Relaxed structures: amorphous La44Ta33Hf17Al6 oxide

A learned potential made each cell by melting and quenching, and DFT then relaxed it at 0 K.

A cell of the glass, with its volume free (Al2Hf6La15O65Ta11), relaxed in r2SCAN+rVV10:
99
Lattice="11.2666 0 0 0 11.2666 0 0 0 11.2666" pbc="T T T"
O 0.948 3.878 0.07
Al 7.054 8.603 0.231
O 7.274 10.326 0.17
O 10.159 5.552 0.303
O 6.136 5.665 0.426
O 2.996 7.475 0.37
Ta 10.174 3.567 0.544
O 4.63 10.557 0.491
O 5.454 1.648 0.789
La 6.776 3.553 0.841
Ta 4.423 6.391 0.937
O 8.468 7.761 0.96
O 5.637 8.016 1.118
O 0.483 8.204 1.195
La 0.638 0.825 1.343
O 3.403 4.602 1.606
Hf 10.154 6.965 1.828
O 2.563 2.08 1.884
O 8.835 3.438 1.927
O 2.222 10.259 1.909
O 11.211 2.879 2.161
Ta 1.627 3.939 2.196
O 0.642 5.602 2.315
O 10.861 10.488 2.648
La 4.33 0.303 2.684
O 6.559 4.557 2.943
O 4.403 6.553 2.857
Ta 0.967 9.098 2.862
O 8.968 5.957 3.027
La 6.79 7.064 2.999
O 10.737 7.907 3.619
O 6.588 0.224 3.749
O 2.096 7.94 3.863
O 1.926 3.869 4.009
Hf 8.308 4.25 3.987
O 4.961 9.206 4.018
La 9.142 11.203 3.987
O 7.789 9.115 4.093
La 4.36 4.333 4.199
O 4.743 2.044 4.474
O 1.621 10.474 4.473
O 8.543 2.211 4.66
Hf 3.848 7.579 4.84
La 0.77 5.91 4.852
O 10.175 4.219 5.034
O 5.536 6.439 5.11
Ta 6.284 9.968 5.156
Hf 6.577 1.673 5.318
O 6.695 3.733 5.319
O 2.916 5.917 5.368
O 8.024 5.866 5.366
O 10.97 1.131 5.489
La 9.095 7.88 5.642
O 10.352 9.934 5.771
O 5.215 0.002 6.048
O 7.796 11.217 5.956
Ta 0.826 10.698 6.102
Ta 10.203 2.694 6.173
Hf 6.461 5.334 6.541
O 6.78 8.748 6.589
O 4.05 8.308 6.701
O 11.064 7.197 6.754
O 4.687 4.201 6.899
O 1.484 9.09 6.977
O 1.854 0.67 7.177
O 0.307 3.26 7.228
La 4.008 1.657 7.376
O 6.538 2.017 7.381
O 9.19 2.088 7.752
O 7.875 4.692 7.969
Al 2.74 8.168 7.951
O 9.099 8.575 8.016
La 8.419 10.878 8.143
O 2.668 6.332 8.217
O 5.542 6.326 8.168
Ta 11.031 8.458 8.192
Hf 5.688 8.486 8.322
O 10.902 10.523 8.399
Ta 3.991 5.048 8.555
O 2.946 3.403 8.739
Ta 7.412 2.968 8.81
La 0.423 1.569 8.945
O 6.235 10.369 8.954
O 3.935 8.806 9.138
O 1.431 8.368 9.31
O 4.458 0.974 9.547
O 5.8 3.642 9.506
O 10.606 7.084 9.493
La 8.486 6.245 9.832
O 6.911 7.945 9.866
O 7.409 1.401 9.982
O 8.6 3.8 10.423
O 3.791 5.279 10.471
Ta 5.916 0.193 10.643
O 1.806 0.796 10.592
La 1.268 6.265 10.603
La 2.691 9.748 10.851
O 10.381 1.873 10.994
La 3.458 2.673 10.951

A cell of the glass, with its volume free (Al2Hf6La15O65Ta11), relaxed in r2SCAN+rVV10:
99
Lattice="11.24 0 0 0 11.24 0 0 0 11.24" pbc="T T T"
Hf 8.918 2.582 0.016
O 0.959 10.155 0.111
O 5.29 8.51 0.362
O 9.305 7.311 0.593
O 6.262 0.014 0.948
O 5.731 5.718 0.95
O 10.536 1.74 1.073
Ta 4.354 6.952 1.141
O 9.425 4.207 1.42
O 2.716 8.461 1.447
O 9.484 9.986 1.443
La 7.323 8.662 1.453
Hf 0.457 3.365 1.617
O 7.742 2.214 1.746
O 2.329 2.595 1.665
Hf 7.024 4.364 1.752
O 0.472 5.361 1.853
O 5.417 3.045 2.1
La 2.391 11.03 2.07
Ta 9.966 6.124 2.153
O 7.942 6.179 2.313
Ta 6.111 1.164 2.434
O 3.382 5.933 2.449
O 10.936 7.799 2.544
O 5.48 7.715 2.848
O 4.34 0.964 3.113
Ta 10.155 9.52 3.204
O 6.298 10.227 3.251
O 0.763 10.005 3.444
La 3.549 3.584 3.525
La 1.868 7.48 3.507
O 9.642 0.127 3.645
O 8.503 8.57 3.583
La 9.085 2.476 3.677
O 0.162 3.116 3.678
O 7.405 4.129 3.791
O 3.474 9.906 3.942
O 9.991 5.792 4.01
O 2.13 1.186 4.196
O 6.898 1.403 4.161
Ta 5.166 8.987 4.245
La 7.647 6.359 4.686
O 2.375 5.178 5.039
O 3.893 7.604 5.016
Ta 3.708 0.503 5.12
O 5.227 5.012 5.142
La 7.802 10.635 5.146
La 0.223 0.571 5.29
O 10.18 9.434 5.313
O 4.371 2.209 5.557
O 6.512 8.444 5.575
La 0.163 4.545 5.739
Al 3.864 5.95 5.674
O 5.15 10.568 5.683
O 1.136 7.98 5.838
O 8.974 1.471 5.886
La 6.426 3.23 6.078
O 9.146 4.83 6.431
O 2.558 11.124 6.524
Ta 11.108 8.792 6.942
O 0.127 2.33 7.203
La 3.337 8.715 7.171
O 3.64 6.461 7.334
O 7.369 6.653 7.256
O 11.089 10.706 7.339
O 8.047 10.07 7.442
Al 8.907 5.932 7.735
O 9.876 7.516 7.667
Ta 7.12 8.48 7.863
La 9.181 0.977 8.133
O 5.19 4.166 8.094
O 0.829 4.73 8.145
O 7.143 2.368 8.258
O 1.229 8.777 8.332
O 5.432 9.064 8.262
La 1.74 11.22 8.839
O 2.309 2.38 9.016
Ta 0.397 3.082 8.973
La 3.063 5.172 9.036
O 9.171 5.86 9.434
Ta 5.898 3.152 9.491
O 9.803 3.177 9.522
O 7.741 8.24 9.608
O 3.195 9.466 9.644
O 11.206 1.043 9.7
O 4.917 1.594 9.742
O 9.984 9.519 9.82
Ta 9.756 7.563 10.043
La 5.178 10.495 10.305
O 0.352 7.24 10.351
O 8.621 0.771 10.531
O 4.323 3.927 10.608
O 1.146 3.539 10.841
O 3.246 6.755 10.774
Hf 1.921 8.421 10.786
Hf 3.056 2.434 10.933
O 7.176 3.674 10.903
Hf 10.336 10.965 11.133
O 3.178 0.483 11.211

A cell of the glass, with its volume free (Al2Hf6La15O65Ta11), relaxed in r2SCAN+rVV10:
99
Lattice="11.2698 0 0 0 11.2698 0 0 0 11.2698" pbc="T T T"
O 7.029 5.929 0.149
Hf 8.052 1.446 0.342
O 2.09 5.094 0.266
O 4.806 9.133 0.456
Ta 5.923 7.478 0.635
La 11.248 3.517 0.69
La 5.232 4.096 0.782
O 1.312 1.519 0.875
O 3.588 2.529 0.969
O 9.588 10.204 1.002
La 0.676 10.602 1.112
O 4.464 6.412 1.156
Ta 5.125 10.731 1.374
O 6.933 0.002 1.473
La 9.028 6.372 1.71
O 6.978 2.776 1.857
O 0.001 5.812 2.012
O 3.504 0.171 2.133
O 9.283 1.285 2.24
O 9.398 3.971 2.232
La 2.142 6.81 2.253
O 6.781 7.682 2.285
O 1.911 9.135 2.331
Ta 2.507 1.983 2.426
O 1.15 3.221 2.799
O 9.536 8.316 2.857
La 8.323 10.39 3.093
Ta 8.284 2.541 3.224
O 5.233 9.856 3.153
O 3.818 2.979 3.484
O 1.615 0.44 3.675
Hf 3.117 9.986 3.761
La 11.031 4.572 4.107
O 5.415 5.595 4.122
O 2.48 5.365 4.21
O 3.468 8.033 4.218
O 7.473 1.123 4.26
O 10.462 10.22 4.356
O 8.993 6.271 4.54
O 0.358 7.113 4.452
La 5.745 7.871 4.558
Ta 9.932 7.874 4.652
O 8.87 3.505 4.765
Ta 4.062 4.417 4.758
O 8.075 9.106 5.196
Ta 0.445 0.002 5.258
O 0.104 1.892 5.292
O 1.711 9.726 5.38
O 4.084 10.923 5.4
O 5.621 3.419 5.516
La 5.812 1.191 6.087
La 7.398 4.769 6.091
La 1.978 7.193 6.135
O 3.04 3.23 6.167
O 0.584 4.573 6.375
O 3.963 5.59 6.532
O 10.144 8.287 6.55
Hf 1.287 2.56 6.834
O 6.676 7.064 6.826
O 1.611 0.545 6.941
O 4.184 8.429 6.937
Ta 8.813 9.69 6.897
O 10.121 11.053 6.851
Hf 3.079 10.24 7.052
O 7.363 10.943 7.328
O 7.499 2.769 7.628
O 9.191 5.375 7.759
Hf 4.999 6.866 7.883
O 4.943 2.311 7.986
Hf 3.858 4.018 8.012
O 1.807 8.986 8.009
O 10.865 2.906 8.051
Ta 10.922 4.833 8.061
O 0.859 6.353 8.176
O 5.995 4.925 8.276
O 4.224 11.071 8.378
La 9.083 1.46 8.495
O 8.458 8.931 8.647
O 2.128 3.215 8.655
Al 6.242 3.184 8.915
O 3.37 5.916 9.027
La 7.927 6.659 9.308
La 6.047 10.09 9.38
O 5.672 7.596 9.616
Al 1.321 9.284 9.63
O 10.914 9.768 9.948
O 4.644 3.604 9.963
O 11.233 4.962 9.983
Ta 1.732 6.059 10.004
La 3.189 1.393 10.114
O 8.134 11.176 10.174
O 7.143 2.651 10.327
O 2.093 10.597 10.489
Ta 9.174 9.398 10.647
O 1.573 7.79 10.653
O 9.765 2.024 10.815
O 9.55 7.505 10.86
O 5.132 0.413 10.966
O 7.348 8.756 11.1

A cell of the glass, with its volume free (Al2Hf5La16O67Ta12), relaxed in r2SCAN+rVV10:
102
Lattice="11.3644 0 0 0 11.3644 0 0 0 11.3644" pbc="T T T"
Ta 1.573 1.604 0.046
Ta 8.613 4.581 0.097
O 3.42 9.007 0.07
O 6.706 4.953 0.298
La 4.603 3.622 0.413
La 11.012 7.233 0.436
O 1.769 10.969 0.409
O 5.675 7.786 0.694
O 8.565 2.893 0.946
O 10.863 4.661 0.902
Ta 3.578 7.225 0.917
O 3.349 1.41 1.166
O 1.89 6.276 1.256
O 5.268 10.429 1.263
La 8.241 9.535 1.65
Ta 5.867 0.868 1.687
Ta 1.175 4.443 1.718
O 8.579 5.88 1.696
Hf 3.207 10.562 1.822
Hf 6.589 6.347 1.883
O 10.123 10.797 1.939
O 0.95 2.466 2.026
O 7.607 0.452 2.057
La 9.973 1.654 2.167
O 4.488 6.248 2.338
O 5.961 2.64 2.542
O 3.143 3.998 2.545
O 3.129 8.608 2.455
O 10.522 7.872 2.746
O 4.503 0.415 3.204
O 7.346 7.729 3.168
O 1.855 11.083 3.22
O 0.537 4.995 3.405
O 6.212 5.033 3.464
Al 4.36 4.803 3.61
La 2.576 1.894 3.671
La 11.157 9.883 3.704
La 9.559 6.089 3.77
O 8.795 3.515 3.863
Ta 6.883 3.186 4.215
O 9.947 1.209 4.523
La 3.857 7.948 4.518
O 5.833 9.505 4.521
O 8.829 9.667 4.606
O 4.789 3.321 4.787
O 3.477 5.731 4.797
O 7.073 1.517 5.014
Ta 7.382 8.593 5.068
O 1.586 8.734 5.056
O 0.67 2.815 5.197
Ta 10.162 2.936 5.329
O 7.975 6.781 5.521
La 5.098 0.26 5.554
La 1.418 5.171 5.718
O 10.315 4.855 5.802
O 2.656 0.538 5.917
O 7.177 4.161 5.895
O 0.103 10.878 6.111
Ta 1.849 10.175 6.227
O 3.807 9.504 6.33
O 5.638 7.471 6.368
La 8.877 0.072 6.625
Al 4.483 3.487 6.562
O 2.763 3.58 6.776
Ta 6.681 5.79 6.77
O 7.397 9.351 6.865
O 9.938 2.3 7.054
O 4.896 1.929 7.203
O 5.068 4.938 7.387
La 1.143 1.87 7.497
O 2.11 6.762 7.451
Ta 5.269 8.998 7.676
O 5.53 10.838 7.819
O 10.576 7.613 7.914
O 1.606 9.71 8.053
O 0.704 3.917 8.197
O 7.751 6.014 8.182
La 10.02 4.982 8.44
Ta 0.921 7.709 8.592
O 7.227 1.403 8.678
O 9.421 10.86 8.677
La 2.757 4.834 9.04
O 3.902 8.887 8.978
Hf 5.323 1.304 9.098
O 6.309 8.338 9.166
La 8.647 8.683 9.209
O 1.938 0.936 9.598
O 4.301 3.004 9.632
O 0.772 6.198 9.693
O 8.885 3.562 9.852
Hf 2.457 10.22 9.945
O 4.34 11.114 10.123
La 8.636 1.106 10.308
O 1.037 8.714 10.258
O 9.392 6.075 10.444
Hf 5.462 9.431 10.73
O 7.267 10.261 10.804
O 3.862 5.977 10.908
O 11.093 1.534 11.238
O 5.995 1.589 11.291
O 2.039 3.537 11.278
O 9.406 8.686 11.319

A cell of the glass, with its volume free (Al2Hf6La15O65Ta11), relaxed in r2SCAN+rVV10:
99
Lattice="11.3065 0 0 0 11.3065 0 0 0 11.3065" pbc="T T T"
La 1.29 4.13 0.043
Ta 4.487 5.888 0.014
Ta 1.723 0.544 0.204
O 2.919 10.153 0.183
O 10.947 8.828 0.275
O 3.669 4.349 0.593
O 0.613 2.041 0.719
Ta 4.651 10.808 0.747
O 6.417 0.657 0.94
La 8.138 4.555 0.94
O 9.038 6.749 1.047
O 3.461 1.112 1.094
O 3.929 7.089 1.32
Ta 8.15 0.064 1.438
O 0.382 6.24 1.407
La 1.694 8.513 1.462
O 0.977 10.981 1.697
O 8.418 2.197 1.773
O 7.747 9.591 1.767
O 4.816 10.524 2.577
O 6.712 5.41 2.697
La 0.219 1.457 3.033
O 0.84 3.802 3.101
O 8.981 0.274 3.164
La 4.536 1.701 3.208
O 10.956 8.69 3.194
O 8.815 4.144 3.56
La 10.952 5.987 3.612
La 4.732 6.122 3.578
Ta 8.422 2.255 3.723
O 2.328 8.889 3.655
O 2.374 1.881 3.969
O 2.319 5.827 3.993
O 4.021 3.815 4.204
Al 7.684 5.438 4.185
La 8.411 8.996 4.198
O 6.703 2.181 4.388
O 6.201 7.959 4.376
Ta 2.084 3.801 4.574
O 8.898 6.653 4.588
Ta 0.646 9.347 4.658
O 0.761 0.001 4.752
La 4.412 9.473 4.818
O 9.859 2.041 4.862
O 4.231 0.472 5.148
O 0.579 7.485 5.385
O 6.486 5.097 5.451
O 0.573 4.952 5.559
O 3.96 7.147 5.749
O 10.338 9.554 5.718
O 7.835 10.923 5.697
Ta 2.213 6.476 5.904
Hf 2.383 0.817 5.961
O 1.208 2.58 5.951
O 2.217 9.721 6.159
La 5.851 2.997 6.549
O 2.759 4.731 6.462
O 7.995 8.414 6.647
La 10.26 0.74 6.765
La 6.245 6.949 6.988
O 5.482 9.313 7.013
O 3.515 2.21 7.148
La 10.055 7.443 7.245
Ta 7.359 10.158 7.318
Hf 0.717 4.001 7.45
O 1.079 0.375 7.476
O 7.888 2.745 7.621
O 1.66 7.073 7.65
O 10.542 5.294 7.772
O 6.183 0.27 7.953
O 10.611 2.757 8.148
O 7.903 5.753 8.102
Hf 1.799 9.843 8.126
O 3.476 11.164 8.132
O 11.228 9.194 8.347
O 8.868 10.79 8.446
Hf 9.007 4.172 8.61
Ta 3.847 1.627 8.932
O 5.323 2.785 8.999
O 3.257 8.764 9.009
Hf 4.898 9.844 9.009
O 1.722 4.64 9.091
O 6.812 9.003 9.063
Al 2.19 6.395 9.154
O 3.898 6.249 9.596
La 7.266 1.42 9.663
O 9.459 7.912 9.823
Hf 10.324 9.872 9.987
O 2.418 1.981 10.077
O 0.793 10.912 10.083
O 4.884 0.367 10.16
O 8.12 3.405 10.274
O 10.225 5.058 10.547
O 1.161 6.895 10.458
La 7.371 8.089 11.143
O 5.336 9.3 11.107
O 9.064 11.193 11.12
O 6.362 5.909 11.224
Ta 10.583 6.848 11.181

A cell of the glass, with its volume free (Al2Hf6La14O66Ta12), relaxed in r2SCAN+rVV10:
100
Lattice="11.4003 0 0 0 11.4003 0 0 0 11.4003" pbc="T T T"
Ta 3.832 4.631 0.195
O 1.994 10.498 0.238
O 4.901 10.486 0.206
O 9.429 5.075 0.443
O 2.06 3.822 0.649
O 7.519 9.915 0.733
O 10.404 10.824 0.738
La 3.411 1.102 0.847
Hf 3.522 9.092 0.867
Hf 9.285 8.959 1.194
O 2.668 7.094 1.255
O 11.338 8.587 1.303
O 1.164 1.067 1.678
Ta 0.628 10.616 1.686
O 8.014 0.985 1.864
O 4.285 4.96 2.012
O 0.085 5.69 1.964
O 4.989 8.316 1.997
O 7.395 4.785 2.243
O 8.856 7.296 2.217
Ta 1.005 7.326 2.416
O 2.034 9.184 2.434
La 0.837 3.257 2.533
Hf 9.264 5.228 2.48
O 3.916 10.949 2.489
O 9.86 3.21 2.606
La 6.28 10.454 2.797
Hf 4.047 6.821 2.969
Al 8.73 1.923 3.121
O 9.148 9.891 3.117
O 3.381 2.44 3.336
La 5.861 3.848 3.587
O 0.34 10.763 3.586
O 2.195 6.314 3.662
O 0.15 7.832 4.035
O 7.269 2.137 4.105
O 5.514 6.117 4.149
Al 10.108 10.876 4.275
O 9.662 1.134 4.398
O 6.689 8.809 4.443
O 9.788 5.632 4.513
La 2.792 10.198 4.479
La 9.033 8.024 4.643
O 3.97 8.108 4.637
O 1.42 3.748 4.776
Ta 2.93 2.702 5.137
O 4.954 10.917 5.132
La 0.657 6.009 5.476
Ta 5.716 7.522 5.504
O 2.378 0.915 5.607
O 4.496 3.596 5.71
O 9.776 10.11 5.83
O 7.445 6.891 5.949
O 7.134 4.11 5.974
La 8.158 1.912 6.226
O 5.003 6.075 6.846
O 7.267 11.063 6.805
Ta 5.446 10.688 6.92
La 8.87 5.452 7.046
O 10.02 3.315 7.122
O 10.706 7 7.146
O 5.288 8.775 7.063
O 2.35 2.804 7.175
O 4.561 1.081 7.28
Ta 5.796 4.332 7.299
O 2.268 5.775 7.272
O 2.746 10.374 7.445
Ta 2.616 0.847 7.687
Hf 9.045 10.268 7.758
O 8.578 8.349 7.962
O 9.547 0.904 8.069
O 6.597 2.598 8.071
O 0.811 0.924 8.403
Ta 2.467 4.365 8.375
Ta 10.804 2.277 8.501
O 4.34 3.751 8.559
O 6.828 5.325 8.553
O 10.727 9.632 8.716
O 0.723 3.828 8.919
O 5.436 10.897 8.923
La 4.625 7.131 9.022
Ta 10.15 7.71 8.973
Hf 5.257 1.727 9.303
O 9.558 5.865 9.299
O 3.242 1.135 9.518
La 1.505 9.6 9.47
O 8.108 10.62 9.603
O 0.487 7.425 9.767
O 2.752 5.343 10.025
O 6.33 8.308 10.082
O 10.185 2.641 10.195
O 3.335 8.523 10.32
Ta 6.445 10.126 10.456
O 6.451 1.019 10.698
La 0.037 5.219 10.818
O 9.25 8.017 10.764
O 5.196 5.789 10.91
La 7.653 6.104 10.883
La 8.73 0.998 11.186
O 4.603 2.978 11.158
